Relaxed structures: Pm-3m SrTiO3(100) on Pm-3m BaZrO3(100)

5 cells of SrTiO3(100) on 4 of BaZrO3(100), with [02-1] along [010]; the film is strained by −3.9% and −3.9% in the plane and +2.8% along its normal. The learned potential PET-MAD placed the film on the substrate, for up to three pairs of terminations. DFT then relaxed up to 6 Å on each side of the interface, with the rest of the substrate held and the rest of the film rigid, and the same atoms of each slab alone.

The interface (20 Ba, 135 O, 25 Sr, 25 Ti and 20 Zr atoms), relaxed in r2SCAN+rVV10:
225
Lattice="8.3894 0 0 0 8.3894 0 0 0 53.76" pbc="T T F"
O 2.089 2.092 7.247
O 6.283 2.092 7.247
O 2.089 6.287 7.247
O 6.283 6.287 7.247
Ba 0.007 0.002 7.397
Ba 4.201 0.002 7.397
Ba 0.007 4.197 7.397
Ba 4.201 4.197 7.397
Zr 2.098 2.097 9.288
O 4.193 2.091 9.314
Zr 6.293 2.097 9.288
O 8.388 2.091 9.314
O 2.095 4.192 9.314
O 6.29 4.192 9.314
Zr 2.098 6.291 9.288
O 4.193 6.285 9.314
Zr 6.293 6.291 9.288
O 8.388 6.285 9.314
O 2.095 8.387 9.314
O 6.29 8.387 9.314
O 2.097 2.096 11.439
O 6.292 2.096 11.439
O 2.097 6.29 11.439
O 6.292 6.29 11.439
Ba 0 -0.001 11.461
Ba 4.195 -0.001 11.461
Ba 0 4.194 11.461
Ba 4.195 4.194 11.461
O 2.097 0 13.528
O 6.292 0 13.528
O 0 2.097 13.528
Zr 2.097 2.097 13.528
O 4.195 2.097 13.528
Zr 6.292 2.097 13.528
O 2.097 4.195 13.528
O 6.292 4.195 13.528
O 0 6.292 13.528
Zr 2.097 6.292 13.528
O 4.195 6.292 13.528
Zr 6.292 6.292 13.528
Ba 0 0 15.626
Ba 4.195 0 15.626
O 2.097 2.097 15.626
O 6.292 2.097 15.626
Ba 0 4.195 15.626
Ba 4.195 4.195 15.626
O 2.097 6.292 15.626
O 6.292 6.292 15.626
O 2.097 0 17.723
O 6.292 0 17.723
O 0 2.097 17.723
Zr 2.097 2.097 17.723
O 4.195 2.097 17.723
Zr 6.292 2.097 17.723
O 2.097 4.195 17.723
O 6.292 4.195 17.723
O 0 6.292 17.723
Zr 2.097 6.292 17.723
O 4.195 6.292 17.723
Zr 6.292 6.292 17.723
Ba 0 0 19.82
Ba 4.195 0 19.82
O 2.097 2.097 19.82
O 6.292 2.097 19.82
Ba 0 4.195 19.82
Ba 4.195 4.195 19.82
O 2.097 6.292 19.82
O 6.292 6.292 19.82
O 4.186 2.079 21.824
O 2.079 4.204 21.823
O 6.311 4.186 21.825
O 4.205 6.311 21.823
Zr 2.116 2.128 21.914
Zr 6.262 2.116 21.914
Zr 2.128 6.274 21.913
Zr 6.274 6.262 21.914
O 2.1 0.009 21.959
O 8.381 2.1 21.958
O 0.009 6.29 21.958
O 6.289 8.381 21.958
Ba 8.388 0.001 23.821
Ba 4.197 0 23.955
O 6.033 2.244 24.029
O 2.245 2.36 24.028
Ba 0 4.194 23.955
O 6.145 6.033 24.029
O 2.361 6.144 24.028
Ba 4.197 4.194 24.2
O 2.059 0.068 25.547
O 8.324 2.059 25.549
O 0.069 6.331 25.547
O 6.332 8.323 25.551
Zr 6.332 1.87 26.059
Zr 1.871 2.059 26.057
Zr 6.521 6.331 26.058
Zr 2.059 6.52 26.055
O 3.981 1.97 26.493
O 6.423 3.98 26.495
O 1.975 4.412 26.496
O 4.414 6.418 26.497
O 1.574 1.141 27.969
O 7.255 1.569 27.97
O 1.146 6.821 27.969
O 6.827 7.249 27.97
Ti 0.004 0 28.297
Ti 3.586 1.716 28.438
Ti 6.679 3.583 28.44
Ti 1.721 4.808 28.438
Ti 4.81 6.674 28.44
O 4.2 0.001 28.6
O 0.006 4.195 28.599
O 5.104 2.568 28.816
O 2.573 3.291 28.821
O 5.827 5.1 28.82
O 3.295 5.822 28.826
O 0.005 0 30.096
Sr 5.899 0.868 30.497
O 3.322 1.537 30.525
Sr 0.871 2.497 30.498
O 6.858 3.316 30.525
O 1.54 5.075 30.526
Sr 7.528 5.894 30.498
O 5.08 6.856 30.526
Sr 2.501 7.524 30.499
Sr 4.2 4.194 30.559
O 1.654 0.829 32.455
O 7.566 1.65 32.455
Ti 3.369 1.661 32.454
O 5.041 2.509 32.462
O 2.514 3.354 32.462
Ti 6.734 3.364 32.454
Ti 1.665 5.026 32.453
O 5.886 5.037 32.461
O 3.359 5.881 32.461
O 0.833 6.741 32.456
Ti 5.031 6.73 32.453
O 6.746 7.562 32.456
O 4.199 0 32.608
O 0.005 4.195 32.608
Ti 0.005 0.001 32.657
O 0.005 0.001 34.505
Sr 5.878 0.84 34.505
O 3.361 1.679 34.505
Sr 0.844 2.518 34.505
O 6.717 3.357 34.505
Sr 4.2 4.196 34.505
O 1.683 5.034 34.505
Sr 7.556 5.873 34.505
O 5.039 6.712 34.505
Sr 2.522 7.551 34.505
Ti 0.005 0.001 36.51
O 4.2 0.001 36.51
O 1.683 0.84 36.51
Ti 3.361 1.679 36.51
O 7.556 1.679 36.51
O 5.039 2.518 36.51
O 2.522 3.357 36.51
Ti 6.717 3.357 36.51
O 0.005 4.196 36.51
Ti 1.683 5.034 36.51
O 5.878 5.034 36.51
O 3.361 5.873 36.51
O 0.844 6.712 36.51
Ti 5.039 6.712 36.51
O 6.717 7.551 36.51
O 0.005 0.001 38.516
Sr 5.878 0.84 38.516
O 3.361 1.679 38.516
Sr 0.844 2.518 38.516
O 6.717 3.357 38.516
Sr 4.2 4.196 38.516
O 1.683 5.034 38.516
Sr 7.556 5.873 38.516
O 5.039 6.712 38.516
Sr 2.522 7.551 38.516
Ti 0.005 0.001 40.521
O 4.2 0.001 40.521
O 1.683 0.84 40.521
Ti 3.361 1.679 40.521
O 7.556 1.679 40.521
O 5.039 2.518 40.521
O 2.522 3.357 40.521
Ti 6.717 3.357 40.521
O 0.005 4.196 40.521
Ti 1.683 5.034 40.521
O 5.878 5.034 40.521
O 3.361 5.873 40.521
O 0.844 6.712 40.521
Ti 5.039 6.712 40.521
O 6.717 7.551 40.521
O 0.005 0 42.509
Sr 5.881 0.84 42.482
O 3.361 1.678 42.509
Sr 0.847 2.518 42.482
O 6.716 3.356 42.509
Sr 4.203 4.196 42.482
O 1.683 5.034 42.509
Sr 7.559 5.874 42.482
O 5.038 6.711 42.509
Sr 2.525 7.552 42.482
O 1.682 0.837 44.518
O 7.552 1.676 44.518
O 5.038 2.514 44.518
O 2.518 3.353 44.518
O 0.004 4.192 44.518
O 5.874 5.031 44.518
O 3.36 5.87 44.518
O 0.84 6.709 44.518
O 6.716 7.548 44.518
O 4.196 8.387 44.518
Ti 0.007 0.001 44.555
Ti 3.363 1.679 44.555
Ti 6.719 3.357 44.555
Ti 1.685 5.035 44.555
Ti 5.041 6.713 44.555
Sr 5.881 0.841 46.363
Sr 0.847 2.519 46.363
Sr 4.203 4.197 46.363
Sr 7.559 5.875 46.363
Sr 2.525 7.553 46.363
O 3.361 1.677 46.518
O 6.716 3.355 46.518
O 1.683 5.033 46.518
O 5.039 6.71 46.518
O 0.005 8.388 46.518

The strained slab of Pm-3m SrTiO3(100) alone (75 O, 25 Sr and 25 Ti atoms), relaxed in r2SCAN+rVV10:
125
Lattice="8.3894 0 0 0 8.3894 0 0 0 32" pbc="T T F"
O 4.204 0 7.003
O 1.687 0.838 7.004
O 7.559 1.678 7.005
O 5.043 2.515 7.004
O 2.526 3.356 7.004
O 0.009 4.193 7.002
O 5.881 5.034 7.004
O 3.365 5.871 7.004
O 0.848 6.712 7.005
O 6.721 7.549 7.004
Ti 0.005 0.003 7.116
Ti 3.361 1.68 7.116
Ti 6.717 3.359 7.116
Ti 1.683 5.036 7.116
Ti 5.039 6.714 7.116
Sr 5.879 0.841 8.905
Sr 0.845 2.518 8.905
Sr 4.201 4.196 8.905
Sr 7.556 5.874 8.905
Sr 2.523 7.552 8.904
O 0.007 0.001 9.001
O 3.363 1.678 9.001
O 6.719 3.357 9.001
O 1.684 5.034 9.001
O 5.04 6.713 9.001
Ti 0.006 0.002 11.015
O 4.201 0.001 11.003
O 1.685 0.839 11.002
Ti 3.362 1.68 11.016
O 7.557 1.679 11.003
O 5.041 2.517 11.002
O 2.523 3.356 11.003
Ti 6.718 3.358 11.016
O 0.007 4.194 11.003
Ti 1.684 5.036 11.016
O 5.878 5.034 11.003
O 3.362 5.872 11.002
O 0.845 6.712 11.003
Ti 5.04 6.714 11.015
O 6.718 7.55 11.003
O 0.006 0.002 12.995
Sr 5.878 0.841 12.995
O 3.362 1.679 12.995
Sr 0.845 2.518 12.995
O 6.718 3.357 12.995
Sr 4.201 4.196 12.995
O 1.684 5.035 12.995
Sr 7.556 5.874 12.995
O 5.04 6.713 12.995
Sr 2.523 7.552 12.995
Ti 0.006 0.002 15
O 4.201 0.002 15
O 1.684 0.841 15
Ti 3.362 1.679 15
O 7.556 1.679 15
O 5.04 2.518 15
O 2.523 3.357 15
Ti 6.718 3.357 15
O 0.006 4.196 15
Ti 1.684 5.035 15
O 5.878 5.035 15
O 3.362 5.874 15
O 0.845 6.713 15
Ti 5.04 6.713 15
O 6.718 7.552 15
O 0.006 0.002 17.006
Sr 5.878 0.841 17.006
O 3.362 1.679 17.006
Sr 0.845 2.518 17.006
O 6.718 3.357 17.006
Sr 4.201 4.196 17.006
O 1.684 5.035 17.006
Sr 7.556 5.874 17.006
O 5.04 6.713 17.006
Sr 2.523 7.552 17.006
Ti 0.006 0.002 19.012
O 4.201 0.002 19.012
O 1.684 0.841 19.012
Ti 3.362 1.679 19.012
O 7.556 1.679 19.012
O 5.04 2.518 19.012
O 2.523 3.357 19.012
Ti 6.718 3.357 19.012
O 0.006 4.196 19.012
Ti 1.684 5.035 19.012
O 5.878 5.035 19.012
O 3.362 5.874 19.012
O 0.845 6.713 19.012
Ti 5.04 6.713 19.012
O 6.718 7.552 19.012
O 0.005 0.001 20.999
Sr 5.882 0.841 20.972
O 3.361 1.679 20.999
Sr 0.848 2.519 20.972
O 6.717 3.356 20.999
Sr 4.204 4.197 20.972
O 1.683 5.034 20.999
Sr 7.56 5.875 20.972
O 5.039 6.712 20.999
Sr 2.526 7.553 20.972
Ti 0.008 0.002 23.046
O 1.683 0.837 23.008
Ti 3.364 1.68 23.046
O 7.553 1.676 23.009
O 5.039 2.515 23.008
O 2.519 3.354 23.009
Ti 6.72 3.358 23.046
O 0.005 4.193 23.008
Ti 1.686 5.035 23.046
O 5.875 5.032 23.009
O 3.361 5.871 23.008
O 0.841 6.71 23.009
Ti 5.042 6.713 23.046
O 6.717 7.549 23.008
O 4.197 8.388 23.009
Sr 5.882 0.842 24.853
Sr 0.848 2.52 24.853
Sr 4.204 4.198 24.853
Sr 7.56 5.876 24.853
Sr 2.526 7.554 24.853
O 0.006 0 25.009
O 3.361 1.678 25.009
O 6.717 3.356 25.009
O 1.684 5.033 25.009
O 5.039 6.711 25.009

The interface (20 Ba, 135 O, 25 Sr, 25 Ti and 20 Zr atoms), relaxed in r2SCAN+rVV10:
225
Lattice="8.3894 0 0 0 8.3894 0 0 0 53.76" pbc="T T F"
O 0.002 2.095 7.157
Zr 2.095 2.093 7.185
O 4.197 2.095 7.157
Zr 6.29 2.093 7.185
O 2.101 4.192 7.158
O 6.295 4.192 7.158
O 0.002 6.289 7.157
Zr 2.095 6.288 7.185
O 4.197 6.289 7.157
Zr 6.29 6.288 7.185
O 2.101 8.387 7.158
O 6.295 8.387 7.158
Ba 4.193 4.192 9.092
Ba 8.387 4.192 9.092
Ba 4.193 8.387 9.092
Ba 8.387 8.387 9.092
O 2.1 2.096 9.167
O 6.294 2.096 9.167
O 2.1 6.29 9.167
O 6.294 6.29 9.167
O 0.001 2.095 11.278
Zr 2.095 2.096 11.287
O 4.196 2.095 11.278
Zr 6.29 2.096 11.287
O 2.1 4.194 11.279
O 6.295 4.194 11.279
O 0.001 6.289 11.278
Zr 2.095 6.291 11.287
O 4.196 6.289 11.278
Zr 6.29 6.291 11.287
O 2.1 8.388 11.279
O 6.295 8.388 11.279
Ba 0 0 13.362
Ba 4.195 0 13.362
O 2.097 2.097 13.362
O 6.292 2.097 13.362
Ba 0 4.195 13.362
Ba 4.195 4.195 13.362
O 2.097 6.292 13.362
O 6.292 6.292 13.362
O 2.097 0 15.46
O 6.292 0 15.46
O 0 2.097 15.46
Zr 2.097 2.097 15.46
O 4.195 2.097 15.46
Zr 6.292 2.097 15.46
O 2.097 4.195 15.46
O 6.292 4.195 15.46
O 0 6.292 15.46
Zr 2.097 6.292 15.46
O 4.195 6.292 15.46
Zr 6.292 6.292 15.46
Ba 0 0 17.557
Ba 4.195 0 17.557
O 2.097 2.097 17.557
O 6.292 2.097 17.557
Ba 0 4.195 17.557
Ba 4.195 4.195 17.557
O 2.097 6.292 17.557
O 6.292 6.292 17.557
O 2.097 0 19.654
O 6.292 0 19.654
O 0 2.097 19.654
Zr 2.097 2.097 19.654
O 4.195 2.097 19.654
Zr 6.292 2.097 19.654
O 2.097 4.195 19.654
O 6.292 4.195 19.654
O 0 6.292 19.654
Zr 2.097 6.292 19.654
O 4.195 6.292 19.654
Zr 6.292 6.292 19.654
Ba 0.026 0.005 21.739
O 2.022 2.145 21.699
Ba 0.047 4.187 21.744
Ba 4.149 4.204 21.742
O 2.168 6.247 21.703
Ba 4.169 8.386 21.741
O 6.353 2.114 21.815
O 6.253 6.277 21.814
O 2.091 0.001 23.596
O 4.208 2.157 23.679
O 8.387 6.232 23.71
Zr 2.086 2.072 23.85
O 2.109 4.202 23.834
Zr 2.115 6.326 23.841
Zr 6.248 2.093 23.866
Zr 6.336 6.297 23.876
O 6.303 0.005 23.978
O 8.335 2.143 23.988
O 4.25 6.273 23.954
O 6.286 4.194 24.133
O 2.275 1.919 25.782
Ba 4.056 3.978 25.847
O 1.979 6.472 25.807
Ba 0.208 4.44 25.856
Ba 0.056 0.241 25.999
Ba 4.097 8.132 26.003
O 6.754 6.446 26.21
O 5.738 1.926 26.282
Ti 5.458 1.731 28.133
Ti 6.88 6.561 28.074
O 1.936 4.137 28.194
O 6.117 8.322 28.305
O 1.003 1.586 28.422
O 0.229 7.455 28.409
O 3.603 0.747 28.452
O 4.449 3.294 28.484
O 7.781 4.905 28.451
O 5.181 5.803 28.471
O 7.012 2.467 28.757
Ti 0.358 3.276 28.801
Ti 3.526 4.969 28.807
O 2.738 6.643 28.775
Ti 1.939 8.344 28.764
Sr 7.7 0.694 30.438
Sr 4.548 7.54 30.423
Sr 6.134 4.131 30.481
O 1.861 0.034 30.567
O 5.287 1.566 30.625
Sr 2.918 2.367 30.586
O 0.467 3.349 30.581
O 3.553 4.841 30.594
Sr 0.988 5.899 30.566
O 6.93 6.646 30.603
Ti 5.318 1.6 32.507
O 7.003 2.458 32.519
O 2.772 6.646 32.485
Ti 6.952 6.644 32.506
O 3.611 0.76 32.587
O 1.117 1.616 32.609
O 4.451 3.29 32.594
O 7.815 4.952 32.564
O 5.275 5.798 32.591
O 0.272 7.474 32.579
O 6.147 8.322 32.643
Ti 0.275 3.289 32.67
O 1.94 4.14 32.675
Ti 3.615 4.963 32.666
Ti 1.939 8.324 32.665
Sr 7.814 0.769 34.598
O 5.297 1.608 34.598
Sr 2.78 2.447 34.598
O 0.263 3.286 34.598
Sr 6.136 4.125 34.598
O 3.619 4.964 34.598
Sr 1.102 5.803 34.598
O 6.975 6.642 34.598
Sr 4.458 7.481 34.598
O 1.941 8.32 34.598
O 3.619 0.769 36.604
O 1.102 1.608 36.604
Ti 5.297 1.608 36.604
O 6.975 2.447 36.604
Ti 0.263 3.286 36.604
O 4.458 3.286 36.604
O 1.941 4.125 36.604
Ti 3.619 4.964 36.604
O 7.814 4.964 36.604
O 5.297 5.803 36.604
O 2.78 6.642 36.604
Ti 6.975 6.642 36.604
O 0.263 7.481 36.604
Ti 1.941 8.32 36.604
O 6.136 8.32 36.604
Sr 7.814 0.769 38.609
O 5.297 1.608 38.609
Sr 2.78 2.447 38.609
O 0.263 3.286 38.609
Sr 6.136 4.125 38.609
O 3.619 4.964 38.609
Sr 1.102 5.803 38.609
O 6.975 6.642 38.609
Sr 4.458 7.481 38.609
O 1.941 8.32 38.609
O 3.619 0.769 40.615
O 1.102 1.608 40.615
Ti 5.297 1.608 40.615
O 6.975 2.447 40.615
Ti 0.263 3.286 40.615
O 4.458 3.286 40.615
O 1.941 4.125 40.615
Ti 3.619 4.964 40.615
O 7.814 4.964 40.615
O 5.297 5.803 40.615
O 2.78 6.642 40.615
Ti 6.975 6.642 40.615
O 0.263 7.481 40.615
Ti 1.941 8.32 40.615
O 6.136 8.32 40.615
Sr 7.817 0.77 42.575
O 5.296 1.607 42.602
Sr 2.783 2.448 42.575
O 0.263 3.285 42.602
Sr 6.139 4.126 42.575
O 3.619 4.963 42.602
Sr 1.105 5.804 42.575
O 6.974 6.641 42.602
Sr 4.461 7.481 42.575
O 1.941 8.319 42.602
O 3.618 0.766 44.611
O 1.098 1.605 44.612
Ti 5.299 1.609 44.649
O 6.974 2.444 44.611
Ti 0.265 3.286 44.649
O 4.454 3.283 44.612
O 1.94 4.122 44.611
Ti 3.621 4.964 44.649
O 7.81 4.961 44.612
O 5.296 5.8 44.611
O 2.776 6.639 44.612
Ti 6.977 6.642 44.649
O 0.263 7.478 44.611
Ti 1.943 8.32 44.649
O 6.132 8.317 44.612
Sr 7.817 0.771 46.456
Sr 2.783 2.449 46.456
Sr 6.139 4.127 46.456
Sr 1.105 5.805 46.456
Sr 4.461 7.482 46.456
O 5.297 1.606 46.612
O 0.263 3.284 46.612
O 3.619 4.962 46.612
O 6.974 6.64 46.612
O 1.941 8.318 46.612

The interface (20 Ba, 135 O, 25 Sr, 25 Ti and 20 Zr atoms), relaxed in r2SCAN+rVV10:
225
Lattice="8.3894 0 0 0 8.3894 0 0 0 53.76" pbc="T T F"
O 2.089 2.092 7.246
O 6.283 2.092 7.246
O 2.089 6.287 7.246
O 6.283 6.287 7.246
Ba 0.007 0.002 7.396
Ba 4.201 0.002 7.396
Ba 0.007 4.197 7.396
Ba 4.201 4.197 7.396
Zr 2.098 2.097 9.288
O 4.193 2.091 9.314
Zr 6.293 2.097 9.288
O 8.388 2.091 9.314
O 2.095 4.192 9.314
O 6.29 4.192 9.314
Zr 2.098 6.291 9.288
O 4.193 6.285 9.314
Zr 6.293 6.291 9.288
O 8.388 6.285 9.314
O 2.095 8.387 9.314
O 6.29 8.387 9.314
O 2.097 2.096 11.438
O 6.292 2.096 11.438
O 2.097 6.29 11.438
O 6.292 6.29 11.438
Ba 0 -0.001 11.461
Ba 4.195 -0.001 11.461
Ba 0 4.194 11.461
Ba 4.195 4.194 11.461
O 2.097 0 13.528
O 6.292 0 13.528
O 0 2.097 13.528
Zr 2.097 2.097 13.528
O 4.195 2.097 13.528
Zr 6.292 2.097 13.528
O 2.097 4.195 13.528
O 6.292 4.195 13.528
O 0 6.292 13.528
Zr 2.097 6.292 13.528
O 4.195 6.292 13.528
Zr 6.292 6.292 13.528
Ba 0 0 15.625
Ba 4.195 0 15.625
O 2.097 2.097 15.625
O 6.292 2.097 15.625
Ba 0 4.195 15.625
Ba 4.195 4.195 15.625
O 2.097 6.292 15.625
O 6.292 6.292 15.625
O 2.097 0 17.723
O 6.292 0 17.723
O 0 2.097 17.723
Zr 2.097 2.097 17.723
O 4.195 2.097 17.723
Zr 6.292 2.097 17.723
O 2.097 4.195 17.723
O 6.292 4.195 17.723
O 0 6.292 17.723
Zr 2.097 6.292 17.723
O 4.195 6.292 17.723
Zr 6.292 6.292 17.723
Ba 0 0 19.82
Ba 4.195 0 19.82
O 2.097 2.097 19.82
O 6.292 2.097 19.82
Ba 0 4.195 19.82
Ba 4.195 4.195 19.82
O 2.097 6.292 19.82
O 6.292 6.292 19.82
O 2.09 0.022 21.88
O 0.017 2.094 21.917
Zr 2.117 2.102 21.918
O 4.219 2.108 21.897
Zr 6.298 2.077 21.898
O 2.098 4.215 21.925
O 6.291 4.175 21.936
Zr 2.095 6.314 21.917
O 4.175 6.279 21.861
Zr 6.268 6.288 21.894
O 8.364 6.298 21.943
O 6.299 8.369 21.881
Ba 0.042 0 23.992
O 6.386 1.91 24.017
O 2.246 2.166 24.012
Ba 0.034 4.185 23.994
Ba 4.146 4.196 23.995
O 6.065 6.236 24.008
O 2.057 6.468 24.008
Ba 4.155 0.007 24.171
O 1.983 4.355 25.933
O 8.21 6.208 25.881
Zr 6.521 1.93 26.005
O 0.144 2.213 26.003
O 6.39 4.042 25.965
Zr 6.129 6.06 25.984
O 2.063 0.152 26.141
O 4.362 2.132 26.124
Zr 2.268 2.322 26.118
Zr 1.854 6.451 26.105
O 4.065 6.226 26.192
O 6.35 8.248 26.181
Sr 0.12 4.137 28.09
O 2.402 2.83 28.195
O 1.281 6.519 28.169
O 7.254 1.729 28.461
O 6.025 5.233 28.457
Sr 4.82 2.395 28.625
Sr 6.774 7.638 28.625
Sr 1.77 0.52 28.668
Sr 3.565 5.794 28.659
O 4.288 8.283 28.704
O 4.21 4.088 30.319
O 1.695 4.898 30.3
O 0.062 8.267 30.318
Ti 7.552 1.653 30.359
Ti 5.969 4.977 30.363
O 0.863 2.393 30.48
O 7.626 5.787 30.48
Ti 4.268 8.29 30.538
O 3.389 1.589 30.6
Ti 2.513 3.247 30.59
O 6.705 3.275 30.588
Ti 0.916 6.574 30.594
O 2.571 7.416 30.612
O 5.957 0.711 30.669
O 5.075 6.585 30.674
Sr 1.708 0.745 32.539
O 7.645 1.574 32.545
Sr 5.126 2.417 32.534
O 2.538 3.329 32.473
Sr 8.352 4.065 32.53
O 5.917 4.919 32.549
O 0.873 6.583 32.481
Sr 6.737 7.472 32.541
Sr 3.481 5.796 32.564
O 4.22 8.306 32.6
O 5.919 0.745 34.529
O 3.402 1.583 34.529
Ti 7.597 1.583 34.529
O 0.886 2.422 34.529
Ti 2.563 3.261 34.529
O 6.758 3.261 34.529
O 4.241 4.1 34.529
O 1.724 4.939 34.529
Ti 5.919 4.939 34.529
O 7.597 5.778 34.529
Ti 0.886 6.617 34.529
O 5.08 6.617 34.529
O 2.563 7.456 34.529
O 0.047 8.295 34.529
Ti 4.241 8.295 34.529
Sr 1.724 0.745 36.535
O 7.597 1.583 36.535
Sr 5.08 2.422 36.535
O 2.563 3.261 36.535
Sr 0.047 4.1 36.535
O 5.919 4.939 36.535
Sr 3.402 5.778 36.535
O 0.886 6.617 36.535
Sr 6.758 7.456 36.535
O 4.241 8.295 36.535
O 5.919 0.745 38.54
O 3.402 1.583 38.54
Ti 7.597 1.583 38.54
O 0.886 2.422 38.54
Ti 2.563 3.261 38.54
O 6.758 3.261 38.54
O 4.241 4.1 38.54
O 1.724 4.939 38.54
Ti 5.919 4.939 38.54
O 7.597 5.778 38.54
Ti 0.886 6.617 38.54
O 5.08 6.617 38.54
O 2.563 7.456 38.54
O 0.047 8.295 38.54
Ti 4.241 8.295 38.54
Sr 1.724 0.745 40.546
O 7.597 1.583 40.546
Sr 5.08 2.422 40.546
O 2.563 3.261 40.546
Sr 0.047 4.1 40.546
O 5.919 4.939 40.546
Sr 3.402 5.778 40.546
O 0.886 6.617 40.546
Sr 6.758 7.456 40.546
O 4.241 8.295 40.546
O 5.923 0.741 42.543
O 3.408 1.585 42.542
Ti 7.593 1.584 42.52
O 0.889 2.419 42.543
Ti 2.559 3.261 42.52
O 6.763 3.262 42.542
O 4.245 4.097 42.543
O 1.73 4.94 42.542
Ti 5.915 4.939 42.52
O 7.601 5.775 42.543
Ti 0.881 6.617 42.52
O 5.085 6.618 42.542
O 2.567 7.453 42.543
O 0.052 8.296 42.542
Ti 4.237 8.295 42.52
O 7.598 1.582 44.535
O 2.565 3.26 44.535
O 5.92 4.938 44.535
O 0.887 6.616 44.535
O 4.242 8.294 44.535
Sr 1.726 0.745 44.618
Sr 5.082 2.422 44.618
Sr 0.048 4.1 44.618
Sr 3.404 5.778 44.618
Sr 6.76 7.456 44.618
Ti 7.598 1.582 46.417
Ti 2.564 3.26 46.417
Ti 5.92 4.938 46.417
Ti 0.887 6.616 46.417
Ti 4.242 8.293 46.417
O 5.923 0.744 46.54
O 3.406 1.583 46.549
O 0.889 2.422 46.54
O 6.762 3.26 46.549
O 4.245 4.1 46.54
O 1.728 4.938 46.549
O 7.6 5.778 46.54
O 5.084 6.616 46.549
O 2.567 7.456 46.54
O 0.05 8.294 46.549

The strained slab of Pm-3m SrTiO3(100) alone (75 O, 25 Sr and 25 Ti atoms), relaxed in r2SCAN+rVV10:
125
Lattice="8.3894 0 0 0 8.3894 0 0 0 32" pbc="T T F"
O 7.593 1.587 6.985
O 2.559 3.265 6.985
O 5.915 4.943 6.985
O 0.881 6.621 6.985
O 4.237 8.299 6.985
Sr 1.721 0.75 7.144
Sr 5.076 2.428 7.144
Sr 0.043 4.105 7.144
Sr 3.398 5.783 7.144
Sr 6.754 7.461 7.144
Ti 7.593 1.588 8.95
Ti 2.559 3.266 8.95
Ti 5.915 4.944 8.95
Ti 0.881 6.622 8.95
Ti 4.237 8.3 8.95
O 5.915 0.748 8.989
O 3.397 1.587 8.989
O 0.882 2.426 8.989
O 6.753 3.265 8.989
O 4.237 4.104 8.989
O 1.72 4.943 8.989
O 7.593 5.781 8.989
O 5.075 6.621 8.989
O 2.559 7.459 8.989
O 0.042 8.299 8.989
Sr 1.721 0.749 11.022
O 7.593 1.588 10.994
Sr 5.077 2.427 11.022
O 2.559 3.266 10.994
Sr 0.043 4.105 11.022
O 5.915 4.944 10.994
Sr 3.399 5.783 11.022
O 0.881 6.621 10.994
Sr 6.755 7.461 11.022
O 4.237 8.299 10.994
O 5.915 0.749 12.987
O 3.398 1.588 12.987
Ti 7.593 1.588 12.987
O 0.881 2.427 12.987
Ti 2.559 3.266 12.987
O 6.754 3.266 12.987
O 4.237 4.105 12.987
O 1.72 4.944 12.987
Ti 5.915 4.944 12.987
O 7.593 5.783 12.987
Ti 0.881 6.622 12.987
O 5.076 6.622 12.987
O 2.559 7.461 12.987
O 0.042 8.3 12.987
Ti 4.237 8.3 12.987
Sr 1.72 0.749 14.992
O 7.593 1.588 14.992
Sr 5.076 2.427 14.992
O 2.559 3.266 14.992
Sr 0.042 4.105 14.992
O 5.915 4.944 14.992
Sr 3.398 5.783 14.992
O 0.881 6.622 14.992
Sr 6.754 7.461 14.992
O 4.237 8.3 14.992
O 5.915 0.749 16.998
O 3.398 1.588 16.998
Ti 7.593 1.588 16.998
O 0.881 2.427 16.998
Ti 2.559 3.266 16.998
O 6.754 3.266 16.998
O 4.237 4.105 16.998
O 1.72 4.944 16.998
Ti 5.915 4.944 16.998
O 7.593 5.783 16.998
Ti 0.881 6.622 16.998
O 5.076 6.622 16.998
O 2.559 7.461 16.998
O 0.042 8.3 16.998
Ti 4.237 8.3 16.998
Sr 1.72 0.749 19.004
O 7.593 1.588 19.004
Sr 5.076 2.427 19.004
O 2.559 3.266 19.004
Sr 0.042 4.105 19.004
O 5.915 4.944 19.004
Sr 3.398 5.783 19.004
O 0.881 6.622 19.004
Sr 6.754 7.461 19.004
O 4.237 8.3 19.004
O 5.918 0.746 21
O 3.403 1.589 21
Ti 7.589 1.588 20.978
O 0.885 2.424 21
Ti 2.555 3.266 20.978
O 6.759 3.267 21
O 4.24 4.102 21
O 1.725 4.945 21
Ti 5.911 4.944 20.978
O 7.596 5.779 21
Ti 0.877 6.622 20.978
O 5.081 6.623 21
O 2.562 7.457 21
O 0.047 8.301 21
Ti 4.233 8.3 20.978
O 7.594 1.587 22.992
O 2.56 3.265 22.992
O 5.916 4.943 22.992
O 0.882 6.621 22.992
O 4.238 8.299 22.992
Sr 1.721 0.749 23.076
Sr 5.077 2.427 23.076
Sr 0.044 4.105 23.076
Sr 3.399 5.783 23.076
Sr 6.755 7.461 23.076
Ti 7.594 1.587 24.875
Ti 2.56 3.265 24.875
Ti 5.916 4.942 24.875
Ti 0.882 6.62 24.875
Ti 4.238 8.298 24.875
O 5.918 0.749 24.998
O 3.402 1.587 25.008
O 0.884 2.427 24.998
O 6.757 3.265 25.008
O 4.24 4.105 24.998
O 1.724 4.943 25.008
O 7.596 5.783 24.998
O 5.08 6.621 25.008
O 2.562 7.46 24.998
O 0.046 8.299 25.008
